Relaxed surfaces of CaNiO3 (Pnma)

Miller indices refer to the conventional cell with roughly a = 4.8 Å, b = 5.2 Å, c = 8.7 Å. A slab's termination, or an adsorbate's site, needn't be the most stable one. Unless it was free, the lattice is the bulk crystal's, which may come from another functional.

A (112) slab (16 Ca, 16 Ni and 48 O atoms), relaxed in r2SCAN+U with the first 32 atoms held:
80
Lattice="7.1226 0 0 -0.5286 11.2278 0 0 0 25.8994" pbc="T T F"
O 5.271 1.984 10.938
O 1.622 4.789 11.034
Ca 0.389 2.792 11.117
Ni 2.466 6.455 11.221
O 3.271 8.1 11.445
O 3.094 11.001 11.425
O 0.732 6.955 11.724
O 0.555 9.856 11.704
Ni 1.888 0.273 11.928
Ca 3.965 3.937 12.032
O 2.732 1.939 12.115
O 6.206 4.745 12.211
O 0.184 0.788 12.401
Ca 5.614 7.293 12.48
Ni 0.817 5.338 12.601
O 5.129 9.806 12.888
O 2.522 5.904 13.011
Ni -0.289 10.372 13.299
Ca 2.037 8.417 13.419
O 0.873 3.694 13.498
O 1.446 10.965 13.688
O 5.448 2.543 13.784
Ca 4.214 0.545 13.868
Ni 6.292 4.209 13.971
O -0.026 5.854 14.196
O -0.203 8.754 14.176
O 4.557 4.709 14.474
O 4.38 7.609 14.454
Ni 5.185 9.254 14.679
Ca 0.668 1.69 14.782
O 6.029 10.92 14.866
O 2.909 2.498 14.962
O 1.672 3.962 7.468
Ni -0.042 3.849 7.678
O 5.301 3.923 7.925
O 0.48 10.803 7.931
Ca 1.992 1.753 8.113
O 6.316 10.431 8.109
O 0.357 8.158 8.288
Ca 3.409 5.105 8.444
O 5.027 6.993 8.371
Ni 5.832 8.738 8.484
O -0.116 2.515 8.863
O 4.369 0.914 8.965
O 4.03 9.242 9
Ni 5.166 2.617 9.144
Ca 0 6.38 9.469
O 2.384 6.971 9.454
O 3.433 3.044 9.646
Ca 1.802 9.436 9.566
Ni 4.13 7.61 9.845
O 1.818 0.821 10.165
O 5.796 8.23 10.296
Ni 3.539 1.403 10.551
Ca 5.222 10.668 10.607
O 4.186 5.928 10.747
O 3.465 9.782 15.152
Ni 4.64 3.079 15.348
Ca 2.429 5.041 15.293
O 1.855 7.48 15.603
O 6.362 3.661 15.735
Ni 3.522 8.099 16.054
O 4.747 1.438 16.253
Ca 5.849 6.273 16.334
O 5.267 8.738 16.445
Ca 0.528 9.33 16.43
Ni 3.014 1.865 16.756
O 3.81 3.568 16.935
O 3.621 6.468 16.9
O 1.173 1.967 17.036
Ni 1.82 6.971 17.415
O 2.625 8.716 17.529
Ca 4.242 10.604 17.456
O 0.171 7.552 17.612
Ca 6.188 2.729 17.787
O 1.335 5.279 17.791
O 2.879 0.559 17.974
O 0.048 4.906 17.969
Ni 1.099 0.633 18.222
O 6.508 0.519 18.431

A (122) slab (24 Ca, 24 Ni and 72 O atoms), relaxed in r2SCAN+U with the first 48 atoms held:
120
Lattice="10.142 0 0 2.6867 10.6753 0 0 0 27.1138" pbc="T T F"
Ni 4.923 6.384 11.339
Ca 2.341 3.006 11.425
Ca 7.412 2.986 11.416
O 3.69 4.977 11.443
O 6.131 4.954 11.477
O 9.964 3.591 11.598
O 4.947 10.255 11.573
Ca 9.883 0.164 11.747
O 8.78 8.891 11.694
O 11.221 8.868 11.729
Ca 4.812 0.184 11.756
Ni 9.988 7.462 11.833
O 8.761 6.093 11.958
O 11.202 6.082 11.998
O 7.331 0.696 12.089
Ni 4.917 8.585 12.351
Ni 9.994 9.66 12.852
O 4.893 6.874 13.115
O 1.022 1.488 13.205
O 3.463 1.476 13.245
Ni 2.236 0.108 13.371
Ca 7.412 7.385 13.447
Ca 2.341 7.406 13.456
O 3.69 9.377 13.474
O 6.131 9.354 13.509
O 2.26 3.979 13.605
O 9.964 7.99 13.63
O 6.093 2.615 13.726
O 8.534 2.593 13.76
Ca 4.812 4.584 13.788
Ca 9.883 4.564 13.778
Ni 7.301 1.186 13.864
O 8.761 10.493 13.99
O 11.202 10.482 14.03
O 7.331 5.095 14.12
Ni 2.23 2.309 14.383
Ni 7.307 3.384 14.883
O 2.206 0.598 15.146
O 11.164 5.887 15.237
O 3.463 5.876 15.276
Ni 2.236 4.508 15.402
Ca 4.725 1.11 15.479
Ca 9.796 1.13 15.488
O 1.003 3.101 15.506
O 3.444 3.078 15.541
O 2.26 8.378 15.636
O 7.277 1.715 15.662
O 6.093 7.015 15.757
O 5.053 1.348 7.49
Ni 2.498 9.324 7.588
O 1.072 -0.001 7.658
O 3.286 7.68 7.745
O 11.342 10.653 7.722
Ca 2.209 1.95 7.835
O 11.979 7.619 7.774
Ca 7.473 1.908 7.947
O 9.936 2.478 7.977
O 3.334 4.023 7.963
Ni 7.545 10.352 8.284
O 7.226 8.688 8.638
Ni 9.961 0.784 8.794
O 3.634 3.377 9.141
Ni 4.92 1.921 9.249
O 6.181 3.27 9.223
O 3.589 0.56 9.281
O 6.099 0.424 9.458
Ca 2.549 6.201 9.547
Ca 4.849 9.237 9.456
O 5.007 5.892 9.556
Ca 10.359 9.32 9.577
Ni 9.96 3.063 9.749
O 11.223 4.432 9.721
O 8.72 4.474 9.715
O 2.524 9.845 9.686
Ca 7.505 6.551 9.824
O 1.063 1.688 9.905
O 8.744 1.66 9.941
O 9.989 7.003 10.034
Ni 4.952 4.193 10.291
Ni 9.991 5.252 10.808
O 4.772 2.464 11.024
O 3.713 7.752 11.142
O 6.155 7.765 11.229
Ca 4.76 8.919 15.79
Ca 9.866 8.889 15.791
Ni 7.292 5.589 15.914
O 8.497 7.006 15.87
O 6.056 4.204 16.005
O 8.505 4.214 16.069
O 7.273 9.526 16.227
Ni 2.203 6.713 16.426
Ni 7.239 7.777 16.985
O 2.24 5.013 17.174
O 11.123 10.304 17.209
O 3.45 10.293 17.297
Ca 4.697 5.461 17.413
Ni 12.335 8.901 17.448
O 11.071 7.531 17.492
O 9.693 2.171 17.626
O 3.439 7.511 17.561
O 7.195 6.079 17.705
Ca 1.977 2.822 17.821
Ca 7.095 2.813 17.81
Ca 9.658 5.463 17.825
O 5.569 0.82 17.889
O 5.933 8.627 18.05
Ni 7.15 9.988 18.018
O 8.47 8.672 18.117
Ni 9.651 0.5 18.405
O 4.707 3.401 18.517
Ni 4.521 1.756 18.999
Ca 9.922 10.055 19.149
O 8.405 3.997 19.153
O 10.87 3.993 19.173
O 12.255 9.484 19.219
Ni 9.632 2.763 19.317
Ca 4.451 9.793 19.349
O 8.353 1.303 19.441
O 3.832 0.157 19.481
O 0.794 1.253 19.472

A (122) slab (24 Ca, 24 Ni and 72 O atoms), relaxed in r2SCAN+U:
120
Lattice="10.142 0 0 2.6867 10.6753 0 0 0 27.2348" pbc="T T F"
O 4.893 1.369 7.5
O 8.754 0.003 7.738
O 3.859 10.662 7.748
Ca 7.589 1.939 7.943
Ni 2.563 9.202 7.915
Ca 2.343 1.916 7.95
O 10.031 2.473 7.97
O 3.783 7.955 8.085
O 11.453 7.995 8.104
Ni 7.594 10.391 8.323
O 7.478 8.713 8.632
Ni 10.034 0.803 8.793
O 6.197 3.29 9.147
O 3.702 3.302 9.173
O 6.171 0.487 9.328
Ni 4.947 1.967 9.282
O 3.733 0.481 9.426
Ca 2.523 6.499 9.392
O 4.987 5.892 9.523
Ca 4.977 9.177 9.485
Ca 10.26 9.234 9.507
O 2.56 9.811 9.609
Ni 10.019 3.072 9.736
O 8.75 4.452 9.683
O 11.263 4.474 9.694
Ca 7.516 6.49 9.85
O 1.117 1.693 9.941
O 8.796 1.672 9.937
O 9.93 6.961 10.069
Ni 4.97 4.193 10.253
Ni 10 5.245 10.799
O 4.967 2.464 11.058
O 3.701 7.744 11.197
O 6.15 7.79 11.204
Ni 4.939 6.386 11.313
Ca 7.464 3.025 11.417
Ca 2.329 3.106 11.409
O 3.759 4.961 11.412
O 6.185 4.977 11.403
O 10.009 3.571 11.56
O 4.916 10.27 11.61
O 8.754 8.882 11.692
O 11.211 8.851 11.736
Ca 4.809 0.202 11.823
Ca 9.884 0.185 11.794
Ni 9.957 7.437 11.842
O 8.741 6.066 11.971
O 11.168 6.067 12.011
O 7.317 0.677 12.052
Ni 4.914 8.58 12.369
Ni 9.985 9.649 12.843
O 4.923 6.873 13.119
O 1.01 1.48 13.252
O 3.46 1.473 13.256
Ni 2.232 0.105 13.402
Ca 2.336 7.379 13.44
Ca 7.398 7.381 13.49
O 3.693 9.362 13.513
O 6.137 9.361 13.521
O 2.275 3.987 13.597
O 9.949 7.982 13.638
O 6.087 2.608 13.714
O 8.531 2.608 13.722
Ca 4.826 4.588 13.745
Ni 7.305 1.189 13.832
Ca 9.888 4.59 13.795
O 8.764 10.496 13.979
O 11.214 10.489 13.983
O 7.301 5.096 14.115
Ni 2.239 2.32 14.392
Ni 7.31 3.389 14.866
O 2.221 0.617 15.183
O 11.198 5.903 15.224
O 3.483 5.903 15.264
Ca 4.728 1.092 15.412
Ca 9.795 1.109 15.441
Ni 2.267 4.532 15.393
O 1.013 3.118 15.499
O 3.47 3.087 15.543
O 7.308 1.699 15.625
O 2.215 8.398 15.675
O 6.039 6.992 15.831
O 8.465 7.008 15.823
Ca 4.76 8.944 15.818
Ca 9.895 8.863 15.826
Ni 7.285 5.583 15.921
O 6.074 4.179 16.031
O 8.523 4.225 16.038
O 7.257 9.505 16.177
Ni 2.224 6.724 16.436
Ni 7.254 7.776 16.982
O 2.294 5.008 17.166
O 3.428 10.297 17.298
O 11.107 10.276 17.294
Ca 4.708 5.479 17.385
O 11.103 7.495 17.541
Ni 12.347 8.897 17.499
O 9.664 2.158 17.626
O 3.474 7.517 17.552
Ca 1.964 2.735 17.728
Ca 7.247 2.792 17.75
O 7.237 6.077 17.711
O 5.804 0.813 17.809
Ca 9.701 5.47 17.843
O 3.366 0.807 17.907
Ni 7.277 10.002 17.953
O 6.027 8.68 18.088
O 8.522 8.667 18.062
Ni 9.645 0.491 18.442
O 4.746 3.256 18.603
Ni 4.63 1.579 18.912
O 10.912 3.975 19.131
O 8.441 4.014 19.15
Ni 9.661 2.767 19.319
O 12.335 9.496 19.265
Ca 4.635 10.031 19.291
Ca 9.881 10.053 19.285
O 0.783 1.291 19.497
O 8.365 1.307 19.487
O 7.331 10.6 19.735

A (121) slab (20 Ca, 20 Ni and 60 O atoms), relaxed in r2SCAN+U:
100
Lattice="9.9546 0 0 -4.718 9.9459 0 0 0 26.908" pbc="T T F"
O 3.481 4.272 7.595
Ni 4.811 3.232 8.252
O 6.225 2.209 8.352
O 1.758 1.056 8.482
O -1.535 8.376 8.546
Ni -3.188 9.157 8.494
Ca 1.566 3.327 8.566
O -2.586 7.402 8.803
Ca 7.558 4.015 8.898
O 3.653 6.923 8.921
O 4.995 9.533 8.926
O 5.456 4.732 9.009
O -0.708 2.402 9.065
Ni 3.64 5.141 9.257
Ca 7.554 0.403 9.414
O 1.839 5.372 9.563
O 3.714 3.144 9.68
O 1.177 8.22 9.704
Ni 0.468 1.019 9.824
Ca 3.58 0.715 10.027
Ni 2.451 6.989 10.307
O -0.726 4.781 10.51
Ca -0.871 7.127 10.539
Ca 5.288 7.786 10.713
O -3.196 9.782 10.702
O 1.091 2.586 10.775
Ni -0.715 2.906 10.863
O 3.735 5.775 10.997
O 5.903 0.683 11.058
O 7.385 3.241 11.06
O 3.105 8.525 11.119
O 9.119 1.12 11.192
O 6.824 5.97 11.29
Ni 1.293 8.814 11.454
Ca 5.157 3.955 11.616
O 1.326 6.982 11.829
O -0.527 9.045 11.785
O 3.493 1.798 12.047
Ca 1.513 4.632 11.969
Ni -1.905 4.721 11.958
Ni 4.839 0.665 12.623
O -0.7 3.491 12.633
Ca 1.278 0.816 12.794
O -3.093 8.337 12.837
O -1.281 6.226 12.871
Ca 7.664 1.387 13.108
Ni 6.856 6.501 13.077
O 1.434 9.427 13.206
O 5.02 6.795 13.32
O 5.492 2.215 13.362
O 3.55 4.251 13.361
O 6.856 4.671 13.382
O 4.435 9.511 13.565
Ni 3.67 2.447 13.781
Ca 2.826 7.592 13.788
O 3.813 0.62 14.149
O 1.873 2.643 14.129
Ca -0.86 8.187 14.148
O 1.169 5.374 14.236
Ni 5.663 8.268 14.225
Ni 2.463 4.222 14.892
Ca -0.949 4.292 14.902
O -3.063 7.031 14.862
O -0.74 1.953 15.011
O -3.661 9.772 15.136
Ca 5.365 4.986 15.181
Ni 9.193 0.125 15.351
O 3.841 3.137 15.486
O 7.37 0.459 15.616
O 1.246 7.836 15.593
O 3.112 5.774 15.689
O 4.446 8.24 15.672
O 6.805 3.205 15.847
Ni 1.245 6.038 15.971
O -0.564 6.292 16.14
Ca 5.206 1.309 16.247
O 1.366 4.176 16.401
O -1.19 9.049 16.383
Ni 8.057 1.94 16.506
Ca 1.455 1.652 16.619
Ca -3.411 8.05 17.001
O 9.232 0.653 17.122
Ni 0.027 7.875 17.066
O 6.83 5.688 17.226
O -1.251 3.517 17.306
Ca 2.859 8.669 17.384
Ni 6.902 3.753 17.624
O 3.5 1.496 17.677
O 1.296 6.61 17.756
O 6.89 1.965 17.909
O 5.083 4.156 17.933
Ca 3.041 5.034 17.881
O 0.681 9.376 17.858
Ni -1.267 9.719 18.046
O -3.006 9.85 18.193
Ca -0.985 5.558 18.339
O 4.472 6.793 18.379
O -1.216 7.812 18.42
Ni 5.771 5.637 18.671
O 7.076 4.568 19.316

A (102) slab (16 Ca, 16 Ni and 48 O atoms), relaxed in r2SCAN+U with the first 30 atoms held:
80
Lattice="5.22 0 0 0 13.0209 0 0 0 27.7168" pbc="T T F"
O 1.305 12.387 11.583
Ni 1.305 1.192 11.847
Ca 1.305 5.403 11.969
Ca 3.915 11.897 11.984
O 1.305 3.056 12.068
O 3.915 4.951 12.413
Ca 3.915 2.604 12.512
Ca 1.305 9.131 12.497
Ni 3.915 6.815 12.633
O 3.915 8.641 12.897
O 0.084 0.773 13.161
O 2.526 0.773 13.161
Ni 1.305 12.404 13.46
O 0.084 11.053 13.734
O 2.526 11.053 13.734
O 2.694 6.368 13.982
O 5.136 6.368 13.982
Ni 3.915 5.017 14.257
O 2.694 3.627 14.556
O 5.136 3.627 14.556
O 1.305 8.78 14.819
Ni 1.305 10.606 15.083
Ca 1.305 1.796 15.205
Ca 3.915 8.29 15.22
O 1.305 12.469 15.304
O 3.915 1.344 15.649
Ca 1.305 5.524 15.733
Ca 3.915 12.018 15.748
Ni 3.915 3.208 15.87
O 3.915 5.034 16.134
O 2.705 0.444 7.629
O 5.125 0.444 7.629
Ni 3.915 12.221 7.829
O 2.666 10.762 8.128
O 5.164 10.762 8.128
O 1.305 3.057 8.338
O 1.305 6.589 8.504
Ca 3.915 2.093 8.598
Ni 1.305 4.853 8.631
Ca 1.305 8.993 8.849
Ca 1.305 12.558 9.15
O 3.915 8.516 9.175
Ni 3.915 10.377 9.376
Ca 3.915 6.254 9.513
O 3.915 12.196 9.627
O 0.077 4.434 9.881
O 2.533 4.434 9.881
Ni 1.305 2.996 10.202
O 0.085 1.666 10.504
O 2.525 1.666 10.504
O 2.684 9.945 10.771
O 5.146 9.945 10.771
Ni 3.915 8.624 11.032
O 2.683 7.224 11.319
O 5.147 7.224 11.319
O 0.073 10.197 16.397
O 2.537 10.197 16.397
Ni 1.305 8.796 16.685
O 0.074 7.476 16.946
O 2.536 7.476 16.946
O 2.695 2.734 17.213
O 5.135 2.734 17.213
Ni 3.915 1.404 17.514
O 2.687 12.987 17.835
O 5.143 12.987 17.835
O 1.305 5.224 18.089
Ca 1.305 11.167 18.204
Ni 1.305 7.044 18.341
O 1.305 8.905 18.542
Ca 3.915 4.863 18.567
Ca 3.915 8.428 18.868
Ca 1.305 2.307 19.119
Ni 3.915 12.567 19.086
O 3.915 10.832 19.212
O 3.915 1.343 19.379
O 0.056 6.659 19.588
O 2.554 6.659 19.588
Ni 1.305 5.2 19.888
O 0.095 3.956 20.087
O 2.515 3.956 20.087

A (121) slab (20 Ca, 20 Ni and 60 O atoms), relaxed in r2SCAN+U:
100
Lattice="9.9546 0 0 -4.718 9.9459 0 0 0 26.1907" pbc="T T F"
O 6.114 3.33 7.539
O 7.49 0.542 7.726
O -3.059 8.466 7.739
Ni 5.947 1.558 7.888
O 4.194 1.872 8.149
O 1.64 9.684 8.119
Ni -1.641 7.423 8.175
O 3.505 4.611 8.251
Ca 5.319 6.951 8.371
O -0.707 5.953 8.584
Ca 1.178 7.145 8.57
Ni 4.816 3.44 8.867
O 1.73 1.085 9.212
Ca 1.606 3.322 9.227
O -1.246 8.748 9.365
Ca 7.702 4.178 9.451
Ni -3.06 9.111 9.476
O 6.081 2.151 9.574
O 3.436 7.055 9.554
O 5.485 4.985 9.664
O 5.065 9.476 9.749
O -0.746 2.363 9.852
Ni 3.626 5.237 9.987
O -3.274 7.397 10.068
Ca 7.644 0.353 10.157
O 1.802 5.425 10.274
Ca 3.863 0.895 10.405
O 3.707 3.418 10.38
O 1.087 8.138 10.525
Ni 0.493 1.047 10.554
Ni 2.406 6.997 11.138
Ca -1.196 7.17 11.229
O -3.032 9.819 11.277
O -0.779 4.751 11.353
O 1.082 2.604 11.472
Ni -0.737 2.88 11.647
O 3.744 5.856 11.746
Ca 5.278 7.859 11.755
O 5.933 0.654 11.882
O 7.369 3.198 11.902
O 3.05 8.518 11.944
O 9.194 1.07 11.992
O 6.758 5.881 12.206
Ni 1.226 8.795 12.261
Ca 5.144 3.985 12.383
O -0.57 9.058 12.533
O 1.326 6.94 12.62
O 3.57 1.887 12.753
Ca 1.41 4.563 12.759
Ni -1.915 4.669 12.81
Ni 4.792 0.661 13.381
Ca 1.468 0.767 13.431
O -0.692 3.443 13.437
O -3.166 8.336 13.571
O -1.271 6.218 13.658
Ca 7.688 1.345 13.808
Ni -3.066 6.481 13.93
O 1.356 9.395 13.985
O 3.638 4.26 14.198
O 5.064 6.758 14.247
O 5.463 2.132 14.289
O 6.899 4.676 14.309
Ca 2.836 7.417 14.436
O 4.371 9.42 14.445
Ni 3.615 2.45 14.544
O 1.795 2.726 14.719
O 3.657 0.58 14.838
O 1.192 5.457 14.913
Ca -0.644 8.106 14.962
Ni 5.708 8.279 15.053
Ni 2.385 4.283 15.637
O -2.927 7.138 15.666
O -0.83 1.912 15.811
Ca -0.985 4.435 15.785
O -3.643 9.851 15.917
Ca 5.188 4.977 16.034
O 1.434 7.879 16.122
Ni 9.206 0.093 16.204
O 3.623 2.967 16.339
O 3.05 5.8 16.441
O 7.347 0.345 16.527
O 6.751 3.18 16.617
O 4.678 8.221 16.636
Ca 5.131 1.152 16.74
Ni 1.22 6.165 16.714
O -0.594 6.528 16.826
Ca 1.272 2.008 16.964
O 1.147 4.245 16.979
Ni 8.017 1.891 17.323
Ca -3.019 8.131 17.621
O -1.133 9.323 17.607
Ca 2.796 8.325 17.82
O 9.328 0.719 17.94
O -1.316 3.458 18.042
Ni -0.199 7.853 18.016
O 6.474 5.592 18.072
Ni 6.885 3.772 18.303
O 5.342 4.788 18.465
O 1.219 6.81 18.452
O 6.718 2 18.652

A (103) slab (20 Ca, 20 Ni and 60 O atoms), relaxed in r2SCAN+U with the first 38 atoms held:
100
Lattice="5.22 0 0 0 16.9398 0 0 0 28.1091" pbc="T T F"
O 3.915 10.97 11.854
Ni 1.305 16.639 11.888
O 1.305 1.487 12.46
O 2.694 5.731 12.524
O 5.136 5.731 12.524
Ni 3.915 7.152 12.496
O 2.694 8.531 12.485
O 5.136 8.531 12.485
Ca 3.915 0.959 12.81
Ca 1.305 3.809 12.812
O 0.084 13.177 13.137
O 2.526 13.177 13.137
Ni 1.305 14.556 13.125
O 0.084 15.977 13.098
O 2.526 15.977 13.098
O 3.915 3.282 13.161
Ni 3.915 5.069 13.734
O 1.305 10.738 13.767
Ca 1.305 7.369 14.042
Ca 3.915 10.181 14.067
O 3.915 6.811 14.342
Ni 1.305 12.48 14.375
O 1.305 14.268 14.948
O 2.694 1.572 15.012
O 5.136 1.572 15.012
Ni 3.915 2.993 14.984
O 2.694 4.372 14.972
O 5.136 4.372 14.972
Ca 3.915 13.74 15.297
Ca 1.305 16.591 15.299
O 0.084 9.018 15.624
O 2.526 9.018 15.624
Ni 1.305 10.397 15.613
O 0.084 11.818 15.585
O 2.526 11.818 15.585
O 3.915 16.063 15.649
Ni 3.915 0.91 16.221
O 1.305 6.58 16.255
O 2.666 14.016 7.603
O 5.164 14.016 7.603
Ni 3.915 15.483 7.599
O 2.712 16.757 7.609
O 5.118 16.757 7.609
O 3.915 11.607 8.15
Ca 1.305 12.256 8.063
Ni 3.915 13.356 8.742
O 1.305 2.227 8.804
Ca 3.915 1.241 8.893
Ca 1.305 15.615 8.958
Ni 1.305 3.928 9.439
O 3.915 15.127 9.36
O 1.305 5.665 9.66
Ni 3.915 11.259 9.958
O 2.684 12.635 9.997
O 5.146 12.635 9.997
O 2.655 9.867 10.073
O 5.175 9.867 10.073
Ca 1.305 7.915 10.473
Ni 1.305 1.797 10.623
O 0.073 3.271 10.588
O 2.537 3.271 10.588
Ca 3.915 5.119 10.558
O 0.089 0.432 10.656
O 2.521 0.432 10.656
O 3.915 7.425 10.654
Ni 3.915 9.232 11.235
O 1.305 14.891 11.29
Ca 1.305 11.478 11.532
Ca 3.915 14.285 11.549
Ca 1.305 3.264 16.56
Ca 3.915 6.071 16.577
O 3.915 2.658 16.819
Ni 1.305 8.317 16.875
O 2.699 0.178 17.453
O 5.131 0.178 17.453
O 1.305 10.125 17.455
O 2.683 14.278 17.521
O 5.147 14.278 17.521
Ni 3.915 15.753 17.486
Ca 3.915 9.634 17.637
Ca 1.305 12.43 17.551
O 0.045 7.683 18.036
O 2.565 7.683 18.036
O 0.074 4.914 18.112
O 2.536 4.914 18.112
Ni 1.305 6.29 18.151
O 3.915 11.885 18.449
O 1.305 2.422 18.75
Ni 3.915 13.621 18.671
Ca 3.915 1.935 19.151
Ca 1.305 16.308 19.216
O 3.915 15.322 19.305
Ni 1.305 4.194 19.367
Ca 3.915 5.293 20.046
O 1.305 5.942 19.959
O 0.102 0.793 20.5
O 2.508 0.793 20.5
Ni 1.305 2.066 20.51
O 0.056 3.533 20.506
O 2.554 3.533 20.506

A (211) slab (20 Ca, 20 Ni and 60 O atoms), relaxed in r2SCAN+U with the first 40 atoms held:
100
Lattice="10.142 0 0 -4.7687 10.1785 0 0 0 25.4141" pbc="T T F"
O 2.509 1.938 10.722
O -1.06 9.47 10.749
O 1.381 9.437 10.774
Ca 5.115 5.348 10.92
Ca 0.044 5.358 10.939
Ni 2.539 3.741 11.098
Ni 5.219 8.834 11.097
O -1.325 3.102 11.442
O 6.376 3.142 11.428
O 2.562 5.569 11.512
O 0.124 7.596 11.771
O 4.011 10.062 11.842
O -3.69 10.023 11.856
Ni 7.61 4.33 12.187
Ni 0.148 9.423 12.185
Ca 2.643 7.806 12.344
Ca -2.428 7.817 12.364
O 1.305 3.727 12.509
O 3.746 3.694 12.534
O 4.947 1.047 12.561
O -1.305 5.501 12.905
O 6.396 5.535 12.88
O 5.195 8.181 12.853
Ca 2.428 1.412 13.05
Ca 7.499 1.422 13.07
Ni 2.532 4.898 13.227
Ni 5.225 9.984 13.229
O -0.124 1.633 13.643
O 1.362 9.345 13.572
O -1.079 9.384 13.558
O 7.58 3.66 13.902
O 1.325 6.126 13.973
O 3.766 6.087 13.987
Ni 4.923 0.395 14.318
Ni -2.539 5.487 14.316
Ca -0.044 3.87 14.475
Ca 5.027 3.881 14.494
O 3.992 9.97 14.64
O -2.509 7.29 14.692
O -3.709 9.937 14.665
O 1.204 6.083 6.926
O 3.871 7.736 7.755
O -3.496 7.823 7.75
Ni 7.704 2.425 7.863
Ni 0.387 7.137 7.908
Ca 3.024 5.647 8.334
Ca 7.407 5.786 8.312
O 0.248 8.925 8.302
O 3.74 1.337 8.419
O 1.256 1.406 8.409
O 6.475 3.457 8.478
O -1.28 3.489 8.589
O 5.249 5.86 8.724
Ca -2.369 9.568 8.717
Ni 5.267 7.672 8.87
Ni 2.517 2.439 9.005
Ca 2.825 9.208 9.029
O -0.976 7.069 9.156
O 7.604 1.415 9.373
O 1.432 7.054 9.366
O 5.206 9.528 9.396
O 1.327 3.825 9.706
O 3.779 3.756 9.731
Ni 7.622 3.261 10.036
Ni 0.158 8.28 10.042
Ca 5.006 1.583 10.244
Ca -0.006 1.56 10.259
O 4.003 7.645 10.41
O 6.454 7.652 10.415
O 7.655 5.026 10.48
O 2.487 4.203 14.934
O 3.688 1.577 14.999
O 6.139 1.584 15.004
Ca 5.136 7.645 15.17
Ca 0.006 7.668 15.155
Ni -0.158 0.948 15.373
Ni 2.52 5.968 15.378
O -1.327 5.403 15.708
O 6.363 5.472 15.683
O 8.71 2.175 16.048
O 2.538 7.814 16.041
O 0.167 9.879 16.018
O 0.976 2.159 16.258
Ca 7.317 0.021 16.385
Ni -2.517 6.79 16.409
Ni 4.875 1.557 16.544
O 4.893 3.368 16.69
Ca -2.399 9.839 16.697
O 1.28 5.74 16.826
O 3.667 5.772 16.936
O -1.256 7.823 17.005
O 6.402 7.891 16.995
O 9.894 0.303 17.112
Ca 2.735 3.443 17.102
Ca 7.118 3.581 17.08
Ni -0.387 2.092 17.506
Ni 2.438 6.804 17.552
O 3.496 1.406 17.664
O 6.271 1.492 17.659
O -1.204 3.145 18.488
